Relaxed structures from a DFT study of these cases:
- H2O adsorbed on a full inhibitor layer of acetic acid (bound by AcOH → C2H3O2* + ½ H2; 7.4 per nm²) on bare W(110)
- the reaction C2H3O2* + H2O → AcOH + OH* at a full inhibitor layer of acetic acid (bound by AcOH → C2H3O2* + ½ H2; 7.4 per nm²) on bare W(110)

They can include metastable forms and reference structures, such as a clean host or a free molecule. Learned potentials proposed many of the starting structures, and made any amorphous part.

A slab (C22H35O23W84), relaxed in r2SCAN+rVV10 with the first 42 atoms held:
164
Lattice="12.9382 0 0 -5.9863 11.47 0 0 0 27.5" pbc="T T F"
W 3.862 0.273 6
W 11.586 0.819 6
W 6.373 1.365 6
W 1.159 1.912 6
W 8.883 2.458 6
W 3.669 3.004 6
W -1.545 3.55 6
W 6.179 4.096 6
W 0.965 4.643 6
W 8.69 5.189 6
W 3.476 5.735 6
W -1.738 6.281 6
W 5.986 6.827 6
W 0.772 7.374 6
W 8.497 7.92 6
W 3.283 8.466 6
W -1.931 9.012 6
W 5.793 9.558 6
W 0.579 10.104 6
W -4.635 10.651 6
W 3.09 11.197 6
W 0 0 8.235
W 7.724 0.546 8.235
W 2.51 1.092 8.235
W 10.235 1.639 8.235
W 5.021 2.185 8.235
W -0.193 2.731 8.235
W 7.531 3.277 8.235
W 2.317 3.823 8.235
W 10.042 4.37 8.235
W 4.828 4.916 8.235
W -0.386 5.462 8.235
W 7.338 6.008 8.235
W 2.124 6.554 8.235
W -3.09 7.101 8.235
W 4.635 7.647 8.235
W -0.579 8.193 8.235
W 7.145 8.739 8.235
W 1.931 9.285 8.235
W -3.283 9.832 8.235
W 4.441 10.378 8.235
W -0.772 10.924 8.235
W -1.555 3.552 10.446
W 3.86 0.271 10.469
W 11.585 0.813 10.455
W 6.368 1.363 10.483
W 1.159 1.916 10.456
W 8.88 2.457 10.457
W 3.675 3.012 10.467
W 6.172 4.092 10.478
W 0.975 4.64 10.458
W 8.679 5.193 10.458
W 3.484 5.732 10.468
W -1.732 6.288 10.454
W 5.977 6.825 10.474
W 0.776 7.372 10.477
W 8.503 7.922 10.459
W 3.281 8.462 10.465
W -1.927 9.012 10.456
W 5.795 9.562 10.468
W 0.575 10.104 10.468
W -4.625 10.652 10.463
W 3.086 11.194 10.451
W -0.212 2.73 12.627
W 10.037 4.369 12.635
W -0.395 5.461 12.635
W 12.909 0.022 12.654
W 7.727 0.524 12.673
W 2.526 1.092 12.66
W 10.194 1.663 12.659
W 5.022 2.175 12.694
W 7.513 3.271 12.67
W 2.296 3.834 12.684
W 7.364 5.983 12.661
W 2.148 6.547 12.677
W -3.092 7.13 12.659
W 4.668 7.654 12.674
W -0.575 8.173 12.7
W 7.152 8.764 12.651
W 1.966 9.255 12.664
W -3.295 9.842 12.695
W 4.432 10.402 12.664
W -0.753 10.878 12.677
W 4.815 4.929 12.779
O 12.667 0.013 14.727
O 7.534 0.279 14.748
O 2.421 0.879 14.725
O 10.152 1.954 14.735
O -0.1 2.823 14.694
O 7.33 3.126 14.737
O 1.958 3.657 14.726
O 9.985 4.172 14.705
O 4.824 4.998 14.745
O -0.393 5.604 14.686
O 7.668 6.063 14.706
O -3.263 7.013 14.734
O 6.972 8.69 14.714
O 2.059 9.02 14.731
O 4.61 10.667 14.736
O 5.285 2.246 14.773
O 2.266 6.805 14.77
O -0.565 7.817 14.778
O 4.912 7.859 14.761
O -3.402 10.134 14.757
O -0.498 10.859 14.78
C 10.013 3.067 15.321
C 0.927 3.224 15.316
C 8.666 6.516 15.328
C -0.497 6.683 15.341
C 2.28 7.935 15.346
C 5.935 8.321 15.348
C -3.583 11.243 15.343
C 5.597 11.203 15.321
C 6.327 2.665 15.362
C 0.585 11.199 15.356
C 4.854 5.09 16.046
H -1.424 9.666 16.191
H 3.592 3.427 16.422
H -2.476 8.647 16.381
H 2.802 4.98 16.512
O 5.753 5.635 16.671
C 11.46 0.106 16.763
H 11.598 1.182 16.829
C 9.866 3.114 16.808
C 0.887 3.176 16.812
C 3.715 4.449 16.773
C -0.497 6.54 16.828
C 8.686 6.514 16.821
C 2.577 8.009 16.81
C 5.941 8.482 16.833
C 0.716 10.893 16.814
C -3.847 11.291 16.812
C 6.413 2.6 16.854
O -1.883 9.199 16.907
H 0.609 9.818 16.949
H 1.333 0.528 16.989
H 2.99 8.988 17.037
H 7.263 1.98 17.131
H -0.008 2.655 17.14
H 9.081 3.823 17.062
H -1.204 5.754 17.098
H 0.49 6.194 17.137
H 3.277 7.226 17.092
H 5.062 9.037 17.147
H 6.841 9.007 17.141
H 4.49 11.312 17.144
H 9.628 2.133 17.21
H 1.769 2.676 17.203
H 0.877 4.185 17.221
H 7.844 5.954 17.214
H 9.636 6.115 17.171
H 8.622 7.546 17.175
H -4.089 10.308 17.201
H 1.685 11.216 17.188
H 3.034 0.171 17.332
H 5.501 2.188 17.278
H 10.797 3.471 17.257
H 6.583 3.6 17.252
H -0.752 7.473 17.322
H 5.9 7.5 17.298
H 1.664 7.889 17.396
H 6.249 11.104 17.362
H -0.088 11.361 17.382
H 3.899 4.489 17.846

A slab (C22H35O23W84), relaxed in r2SCAN+rVV10 with the first 42 atoms held:
164
Lattice="12.9382 0 0 -5.9863 11.47 0 0 0 27.5" pbc="T T F"
W 3.862 0.273 6
W 11.586 0.819 6
W 6.373 1.365 6
W 1.159 1.912 6
W 8.883 2.458 6
W 3.669 3.004 6
W -1.545 3.55 6
W 6.179 4.096 6
W 0.965 4.643 6
W 8.69 5.189 6
W 3.476 5.735 6
W -1.738 6.281 6
W 5.986 6.827 6
W 0.772 7.374 6
W 8.497 7.92 6
W 3.283 8.466 6
W -1.931 9.012 6
W 5.793 9.558 6
W 0.579 10.104 6
W -4.635 10.651 6
W 3.09 11.197 6
W 0 0 8.235
W 7.724 0.546 8.235
W 2.51 1.092 8.235
W 10.235 1.639 8.235
W 5.021 2.185 8.235
W -0.193 2.731 8.235
W 7.531 3.277 8.235
W 2.317 3.823 8.235
W 10.042 4.37 8.235
W 4.828 4.916 8.235
W -0.386 5.462 8.235
W 7.338 6.008 8.235
W 2.124 6.554 8.235
W -3.09 7.101 8.235
W 4.635 7.647 8.235
W -0.579 8.193 8.235
W 7.145 8.739 8.235
W 1.931 9.285 8.235
W -3.283 9.832 8.235
W 4.441 10.378 8.235
W -0.772 10.924 8.235
W -1.928 9.006 10.441
W -4.628 10.649 10.449
W 3.856 0.278 10.457
W 11.582 0.817 10.453
W 6.374 1.364 10.483
W 1.161 1.921 10.455
W 8.88 2.452 10.466
W 3.675 3.016 10.469
W -1.554 3.552 10.451
W 6.172 4.091 10.479
W 0.975 4.642 10.464
W 8.679 5.189 10.457
W 3.482 5.734 10.472
W -1.729 6.283 10.453
W 5.975 6.824 10.474
W 0.779 7.371 10.479
W 8.497 7.915 10.452
W 3.283 8.468 10.474
W 5.791 9.565 10.477
W 0.583 10.104 10.456
W 3.09 11.196 10.471
W 0.007 0.021 12.622
W -0.21 2.735 12.628
W 10.038 4.368 12.639
W -0.771 10.891 12.619
W 7.708 0.519 12.703
W 2.543 1.081 12.663
W 10.193 1.653 12.679
W 5.025 2.185 12.692
W 7.512 3.264 12.678
W 2.296 3.832 12.692
W -0.397 5.473 12.653
W 7.36 5.98 12.659
W 2.14 6.549 12.689
W -3.096 7.115 12.65
W 4.662 7.66 12.677
W -0.584 8.183 12.676
W 7.148 8.755 12.654
W 1.972 9.272 12.671
W -3.302 9.818 12.657
W 4.462 10.418 12.707
W 4.811 4.931 12.786
O 12.875 0.017 14.668
O 2.572 0.801 14.746
O -0.116 2.841 14.696
O 7.328 3.11 14.749
O 1.958 3.629 14.735
O 9.984 4.179 14.704
O -0.433 5.677 14.716
O 7.652 6.07 14.701
O -3.266 6.985 14.702
O 6.959 8.681 14.727
O 2.037 9.039 14.739
O -3.309 10.043 14.704
O -0.678 10.876 14.664
O 7.359 0.233 14.834
O 10.158 1.964 14.751
O 5.273 2.255 14.777
O 4.824 5.002 14.752
O 2.231 6.824 14.779
O -0.632 7.896 14.759
O 4.892 7.86 14.76
O 4.815 10.716 14.851
C 10.022 3.08 15.333
C 0.911 3.232 15.323
C 8.653 6.534 15.312
C -0.605 6.769 15.335
C -3.337 11.146 15.323
C 0.346 11.15 15.347
C 6.321 2.655 15.37
C 2.225 7.952 15.361
C 5.916 8.314 15.353
C 5.865 11.233 15.357
C 4.851 5.092 16.054
H 8.499 0.336 16.237
H 3.718 10.992 16.255
H 2.782 5.057 16.438
H 3.536 3.486 16.481
O 5.778 5.579 16.683
C 11.937 0.179 16.793
C 9.878 3.138 16.819
C 0.855 3.204 16.818
C 3.669 4.526 16.773
C 8.663 6.596 16.803
C -0.77 6.676 16.818
C 2.439 8.029 16.839
C 5.887 8.467 16.837
H -0.155 9.751 16.809
C 0.249 10.764 16.792
C -3.274 11.077 16.815
H 11.489 1.168 16.855
C 6.405 2.57 16.863
O 3.137 11.445 16.89
H -1.482 5.883 17.035
H 0.045 0.259 17.072
H 7.197 1.875 17.144
H -0.119 2.854 17.143
H 9.025 3.772 17.056
H 8.875 7.624 17.104
H 2.83 9.011 17.096
H 4.985 9.001 17.126
H -2.508 10.361 17.104
H 2.919 0.583 17.25
H 9.733 2.145 17.238
H 1.627 2.539 17.206
H 1.044 4.195 17.227
H 9.473 5.975 17.182
H 7.717 6.255 17.204
H 3.109 7.238 17.169
H -1.115 7.616 17.242
H 6.768 9.002 17.18
H -4.225 10.7 17.197
H 5.46 2.237 17.284
H 6.657 3.55 17.266
H 10.765 3.608 17.251
H 0.177 6.385 17.275
H 5.845 7.48 17.293
H 1.199 10.803 17.311
H -0.475 11.413 17.285
H 1.488 7.921 17.361
H 5.41 11.012 17.482
H 3.813 4.624 17.848

A slab (C22H33O22W84), relaxed in r2SCAN+rVV10 with the first 42 atoms held:
161
Lattice="12.9382 0 0 -5.9863 11.47 0 0 0 27.5" pbc="T T F"
W 3.862 0.273 6
W 11.586 0.819 6
W 6.373 1.365 6
W 1.159 1.912 6
W 8.883 2.458 6
W 3.669 3.004 6
W -1.545 3.55 6
W 6.179 4.096 6
W 0.965 4.643 6
W 8.69 5.189 6
W 3.476 5.735 6
W -1.738 6.281 6
W 5.986 6.827 6
W 0.772 7.374 6
W 8.497 7.92 6
W 3.283 8.466 6
W -1.931 9.012 6
W 5.793 9.558 6
W 0.579 10.104 6
W -4.635 10.651 6
W 3.09 11.197 6
W 0 0 8.235
W 7.724 0.546 8.235
W 2.51 1.092 8.235
W 10.235 1.639 8.235
W 5.021 2.185 8.235
W -0.193 2.731 8.235
W 7.531 3.277 8.235
W 2.317 3.823 8.235
W 10.042 4.37 8.235
W 4.828 4.916 8.235
W -0.386 5.462 8.235
W 7.338 6.008 8.235
W 2.124 6.554 8.235
W -3.09 7.101 8.235
W 4.635 7.647 8.235
W -0.579 8.193 8.235
W 7.145 8.739 8.235
W 1.931 9.285 8.235
W -3.283 9.832 8.235
W 4.441 10.378 8.235
W -0.772 10.924 8.235
W -1.928 9.013 10.447
W 3.857 0.275 10.465
W 11.586 0.814 10.458
W 6.37 1.363 10.481
W 1.158 1.918 10.459
W 8.881 2.454 10.459
W 3.672 3.012 10.468
W -1.553 3.554 10.451
W 6.171 4.091 10.476
W 0.972 4.64 10.465
W 8.68 5.191 10.456
W 3.483 5.73 10.468
W -1.728 6.286 10.457
W 5.976 6.824 10.472
W 0.777 7.371 10.475
W 8.501 7.92 10.454
W 3.281 8.463 10.47
W 5.796 9.564 10.472
W 0.58 10.106 10.463
W -4.628 10.653 10.459
W 3.089 11.194 10.456
W -0.216 2.738 12.633
W 10.035 4.37 12.637
W 7.157 8.763 12.648
W -0.014 0.026 12.659
W 7.73 0.518 12.681
W 2.526 1.082 12.668
W 10.194 1.66 12.663
W 5.024 2.179 12.688
W 7.512 3.266 12.669
W 2.292 3.83 12.69
W -0.403 5.479 12.663
W 7.358 5.979 12.653
W 2.14 6.539 12.675
W -3.099 7.121 12.652
W 4.671 7.654 12.673
W -0.58 8.191 12.675
W 1.976 9.252 12.673
W -3.289 9.829 12.677
W 4.442 10.404 12.678
W -0.753 10.89 12.656
W 4.811 4.926 12.78
O 12.713 0.022 14.73
O 2.524 0.829 14.745
O 10.145 1.949 14.74
O -0.127 2.861 14.704
O 7.33 3.115 14.739
O 1.945 3.657 14.737
O 9.97 4.167 14.707
O -0.462 5.71 14.748
O 7.638 6.056 14.697
O -3.282 6.98 14.71
O -0.633 7.931 14.739
O 6.984 8.694 14.711
O -3.272 10.077 14.739
O -0.544 10.895 14.721
O 7.515 0.242 14.764
O 5.283 2.239 14.77
O 4.824 4.99 14.75
O 2.247 6.763 14.752
O 4.924 7.862 14.758
O 2.076 8.982 14.761
O 4.65 10.683 14.751
C 9.998 3.062 15.322
C 0.899 3.263 15.325
C 8.643 6.506 15.312
C -0.637 6.816 15.339
C 5.946 8.329 15.343
C -3.344 11.187 15.34
C 0.53 11.175 15.33
C 5.642 11.22 15.327
C 6.328 2.648 15.359
C 2.274 7.881 15.351
C 4.851 5.059 16.05
H 3.589 3.365 16.364
H 2.831 4.923 16.578
O 5.712 5.65 16.687
C 11.524 0.144 16.766
H 11.649 1.223 16.808
C 9.83 3.109 16.808
C 0.835 3.267 16.822
C 3.741 4.361 16.772
C 8.655 6.514 16.805
C -0.874 6.83 16.816
C 2.602 7.863 16.811
C 5.946 8.511 16.827
H 0.409 9.73 16.845
C 0.594 10.803 16.778
C -3.304 11.191 16.835
C 6.418 2.561 16.851
H 3.573 7.384 16.929
H 8.995 3.766 17.042
H -1.711 7.492 17.024
H 7.259 1.921 17.114
H 8.76 7.546 17.146
H 6.854 9.025 17.13
H 5.072 9.087 17.124
H 3.24 0.59 17.186
H 9.65 2.12 17.217
H 1.658 2.687 17.239
H -0.11 2.847 17.151
H 0.926 4.287 17.197
H -1.08 5.827 17.183
H 9.525 5.964 17.159
H 7.737 6.082 17.19
H 2.631 8.869 17.221
H -2.856 10.271 17.205
H 1.566 11.043 17.202
H -4.325 11.271 17.216
H 4.568 11.34 17.174
H 5.501 2.159 17.272
H 10.726 3.536 17.266
H 6.604 3.553 17.263
H -0.006 7.23 17.34
H 5.89 7.537 17.308
H -0.197 11.307 17.334
H 1.887 7.255 17.365
H 6.336 11.165 17.355
H 3.958 4.34 17.839

A slab (C20H31O21W84), relaxed in r2SCAN+rVV10 with the first 42 atoms held:
156
Lattice="12.9382 0 0 -5.9863 11.47 0 0 0 27.5" pbc="T T F"
W 3.862 0.273 6
W 11.586 0.819 6
W 6.373 1.365 6
W 1.159 1.912 6
W 8.883 2.458 6
W 3.669 3.004 6
W -1.545 3.55 6
W 6.179 4.096 6
W 0.965 4.643 6
W 8.69 5.189 6
W 3.476 5.735 6
W -1.738 6.281 6
W 5.986 6.827 6
W 0.772 7.374 6
W 8.497 7.92 6
W 3.283 8.466 6
W -1.931 9.012 6
W 5.793 9.558 6
W 0.579 10.104 6
W -4.635 10.651 6
W 3.09 11.197 6
W 0 0 8.235
W 7.724 0.546 8.235
W 2.51 1.092 8.235
W 10.235 1.639 8.235
W 5.021 2.185 8.235
W -0.193 2.731 8.235
W 7.531 3.277 8.235
W 2.317 3.823 8.235
W 10.042 4.37 8.235
W 4.828 4.916 8.235
W -0.386 5.462 8.235
W 7.338 6.008 8.235
W 2.124 6.554 8.235
W -3.09 7.101 8.235
W 4.635 7.647 8.235
W -0.579 8.193 8.235
W 7.145 8.739 8.235
W 1.931 9.285 8.235
W -3.283 9.832 8.235
W 4.441 10.378 8.235
W -0.772 10.924 8.235
W 0.766 7.352 10.449
W 3.861 0.27 10.461
W 11.582 0.808 10.478
W 6.373 1.373 10.473
W 1.158 1.915 10.467
W 8.889 2.46 10.463
W 3.672 3.008 10.455
W -1.551 3.551 10.465
W 6.177 4.095 10.467
W 0.96 4.625 10.456
W 8.683 5.194 10.463
W 3.476 5.731 10.463
W -1.733 6.28 10.469
W 5.981 6.832 10.471
W 8.502 7.921 10.461
W 3.284 8.487 10.466
W -1.926 9.005 10.451
W 5.793 9.578 10.498
W 0.574 10.102 10.454
W -4.628 10.649 10.463
W 3.093 11.202 10.479
W 7.704 0.591 12.643
W 2.148 6.532 12.581
W 4.691 7.632 12.644
W 1.926 9.216 12.596
W -0.747 10.895 12.646
W 0.007 0.015 12.656
W 2.56 1.072 12.667
W 10.201 1.652 12.689
W 5.015 2.19 12.669
W -0.185 2.742 12.67
W 7.506 3.288 12.68
W 2.307 3.808 12.674
W 10.045 4.369 12.661
W 4.775 4.939 12.748
W -0.397 5.464 12.676
W 7.346 6.002 12.659
W -3.108 7.111 12.669
W -0.545 8.197 12.684
W 7.161 8.771 12.673
W -3.278 9.815 12.676
W 4.428 10.408 12.822
O 2.931 9.594 14.292
H 2.835 6.977 14.55
O 0.01 0.09 14.738
O 2.621 0.816 14.73
O 5.228 2.313 14.734
O 7.278 3.179 14.75
O 2.11 3.597 14.723
O 9.981 4.163 14.74
O 7.582 6.064 14.744
O -3.306 6.942 14.729
O 4.964 7.791 14.703
O -3.237 10.061 14.736
O -0.546 10.953 14.739
O 7.506 0.321 14.76
O 10.199 1.95 14.76
O 0.007 2.876 14.766
O 4.657 5.035 14.752
O -0.398 5.733 14.764
O -0.607 7.952 14.761
O 6.982 8.712 14.774
H 2.726 10.381 14.822
O 4.888 10.802 14.892
C 6.234 2.773 15.349
C 8.619 6.48 15.336
C 5.949 8.25 15.344
C -3.25 11.176 15.33
C 0.515 11.261 15.34
C 10.049 3.057 15.35
C 1.073 3.231 15.35
H 1.844 5.738 15.445
C -0.554 6.841 15.363
C 5.923 11.3 15.406
C 2.731 6.363 15.475
C 3.956 5.517 15.747
H 2.631 7.105 16.267
C 6.199 2.842 16.837
C 9.938 3.072 16.841
C 1.146 3.214 16.843
C 8.671 6.457 16.829
C 5.839 8.247 16.833
H 0.768 9.813 16.839
C 0.643 10.899 16.786
C -3.121 11.186 16.819
C 11.917 0.135 16.871
O 4.26 5.296 16.914
C -0.624 6.844 16.857
H 12.141 1.194 17
H 3.401 0.61 17.138
H 9.087 3.687 17.13
H 6.058 3.888 17.119
H 9.568 5.927 17.147
H 4.965 8.839 17.113
H 9.821 2.064 17.229
H 1.422 2.206 17.162
H 5.35 2.283 17.224
H 1.916 3.901 17.193
H -0.952 5.873 17.224
H 7.784 5.985 17.244
H 5.655 7.228 17.178
H 8.753 7.483 17.194
H -1.297 7.631 17.194
H -2.61 10.285 17.153
H 1.505 11.384 17.238
H 7.133 2.468 17.256
H 0.178 3.458 17.278
H 10.837 3.523 17.27
H 0.372 7.043 17.265
H 6.731 8.656 17.299
H -0.267 11.15 17.328
H -4.117 11.209 17.269
H 4.969 11.369 17.319
H 6.713 11.033 17.37

A slab (C20H31O21W84), relaxed in r2SCAN+rVV10 with the first 42 atoms held:
156
Lattice="12.9382 0 0 -5.9863 11.47 0 0 0 27.5" pbc="T T F"
W 3.862 0.273 6
W 11.586 0.819 6
W 6.373 1.366 6
W 1.159 1.912 6
W 8.883 2.458 6
W 3.669 3.004 6
W -1.545 3.55 6
W 6.18 4.096 6
W 0.966 4.643 6
W 8.69 5.189 6
W 3.476 5.735 6
W -1.738 6.281 6
W 5.986 6.827 6
W 0.772 7.374 6
W 8.497 7.92 6
W 3.283 8.466 6
W -1.931 9.012 6
W 5.793 9.558 6
W 0.579 10.104 6
W -4.635 10.651 6
W 3.09 11.197 6
W 0 0 8.235
W 7.724 0.546 8.235
W 2.51 1.092 8.235
W 10.235 1.639 8.235
W 5.021 2.185 8.235
W -0.193 2.731 8.235
W 7.531 3.277 8.235
W 2.317 3.823 8.235
W 10.042 4.37 8.235
W 4.828 4.916 8.235
W -0.386 5.462 8.235
W 7.338 6.008 8.235
W 2.124 6.554 8.235
W -3.09 7.1 8.235
W 4.635 7.647 8.235
W -0.579 8.193 8.235
W 7.145 8.739 8.235
W 1.931 9.285 8.235
W -3.283 9.832 8.235
W 4.442 10.378 8.235
W -0.772 10.924 8.235
W 3.288 8.481 10.443
W 3.857 0.272 10.466
W 11.59 0.818 10.46
W 6.37 1.364 10.48
W 1.157 1.917 10.465
W 8.882 2.459 10.461
W 3.672 3.008 10.464
W -1.552 3.553 10.46
W 6.172 4.094 10.47
W 0.957 4.624 10.453
W 8.682 5.193 10.464
W 3.48 5.735 10.465
W -1.732 6.279 10.463
W 5.98 6.825 10.472
W 0.779 7.379 10.468
W 8.5 7.918 10.461
W -1.926 9.01 10.451
W 5.799 9.563 10.474
W 0.58 10.109 10.463
W -4.627 10.649 10.463
W 3.083 11.191 10.461
W 2.151 6.543 12.545
W 12.922 0.022 12.665
W 7.725 0.533 12.674
W 2.53 1.069 12.673
W 10.21 1.665 12.66
W 5.015 2.18 12.68
W -0.19 2.741 12.671
W 7.504 3.285 12.669
W 2.308 3.815 12.674
W 10.046 4.368 12.66
W -0.39 5.462 12.673
W 7.345 5.987 12.668
W -3.105 7.108 12.667
W 4.649 7.658 12.662
W -0.571 8.191 12.667
W 7.145 8.761 12.665
W -3.283 9.816 12.676
W 4.441 10.4 12.659
W -0.748 10.895 12.668
W 4.78 4.949 12.766
W 1.977 9.24 12.765
O 7.523 0.34 14.749
O 2.525 0.795 14.744
O 10.194 1.92 14.736
O 5.247 2.294 14.744
O 7.297 3.159 14.728
O 2.11 3.59 14.73
O 9.982 4.135 14.735
O 7.593 6.049 14.749
O -3.299 6.934 14.726
O 4.865 7.832 14.732
O -0.63 7.952 14.725
O 2.027 9.103 14.7
O -3.252 10.046 14.738
O 4.634 10.625 14.749
O -0.506 10.921 14.731
O 6.7 11.462 14.736
O 0.011 2.848 14.754
O 4.733 4.998 14.761
O -0.332 5.745 14.761
H 2.422 6.211 14.819
O 6.93 8.662 14.758
H 2.929 9.035 15.042
C 6.272 2.736 15.346
C 10.04 3.023 15.337
C 1.084 3.177 15.344
C 8.633 6.464 15.337
C -0.511 6.859 15.344
C 5.632 11.143 15.336
C -3.324 11.155 15.341
C 0.566 11.237 15.331
C 5.898 8.232 15.353
C 2.834 6.106 15.831
C 4.161 5.391 15.87
H 2.955 7.096 16.264
H 2.113 5.549 16.425
C 6.312 2.732 16.836
C 9.921 3.027 16.827
C 1.141 3.067 16.833
C 8.699 6.43 16.83
C -0.551 6.899 16.838
C 5.861 8.173 16.844
C 0.668 10.888 16.78
C -3.257 11.15 16.834
C 5.561 11.421 16.803
H 0.556 9.806 16.857
H 11.736 1.013 16.952
O 4.683 5.207 16.964
H 0.845 2.06 17.129
H 9.138 3.721 17.125
H 9.619 5.933 17.133
H 3.142 0.62 17.197
H 9.694 2.031 17.195
H 7.14 2.105 17.169
H 5.372 2.372 17.245
H 2.145 3.281 17.196
H 6.468 3.752 17.182
H -0.787 5.917 17.245
H 7.832 5.924 17.249
H 5.792 7.127 17.151
H 0.428 7.208 17.213
H 8.747 7.456 17.202
H -1.287 7.634 17.162
H 4.959 8.668 17.207
H -2.658 10.306 17.172
H -4.269 11.038 17.234
H 1.633 11.187 17.184
H 4.584 11.159 17.203
H 10.864 3.366 17.264
H 0.433 3.769 17.279
H 6.743 8.637 17.277
H 6.337 10.869 17.333
H -0.14 11.356 17.344
